Relaxed structures from a DFT study of the gas-phase abstraction RhCl(PF3)2 + SiH3 → Rh(PF3)2 + SiH3Cl

They can include metastable forms and fragments. Learned potentials proposed many of the starting structures.

The products' complex (1 Cl, 6 F, 3 H, 2 P, 1 Rh and 1 Si atoms, doublet), relaxed in ωB97X-D3(BJ):
14
pbc="F F F"
Rh 0.069 -0.26 0.261
Cl -0.458 0.136 4.099
F 2.734 1.05 -1.106
P 1.387 0.294 -1.39
F 0.82 1.269 -2.48
F 1.964 -0.783 -2.376
F -1.483 -1.131 -2.469
P -1.562 -1.161 -0.906
F -1.904 -2.68 -0.742
F -3.004 -0.575 -0.762
Si 0.221 0.856 2.317
H 0.885 2.145 2.572
H -0.937 0.977 1.285
H 1.268 -0.139 1.695

The reactants' complex (1 Cl, 6 F, 3 H, 2 P, 1 Rh and 1 Si atoms, doublet), relaxed in ωB97X-D3(BJ):
14
pbc="F F F"
Rh 0.9 -0.39 0.661
Cl 1.639 0.491 2.625
F 2.137 1.027 -2.085
P 1.202 1.219 -0.849
F 1.698 2.614 -0.378
F -0.088 1.673 -1.598
F 0.781 -2.831 -1.383
P -0.113 -1.77 -0.668
F -0.871 -1.224 -1.914
F -1.22 -2.729 -0.134
Si -1.178 0.356 1.336
H -1.114 1.828 1.493
H -2.202 0.052 0.299
H -1.571 -0.316 2.595
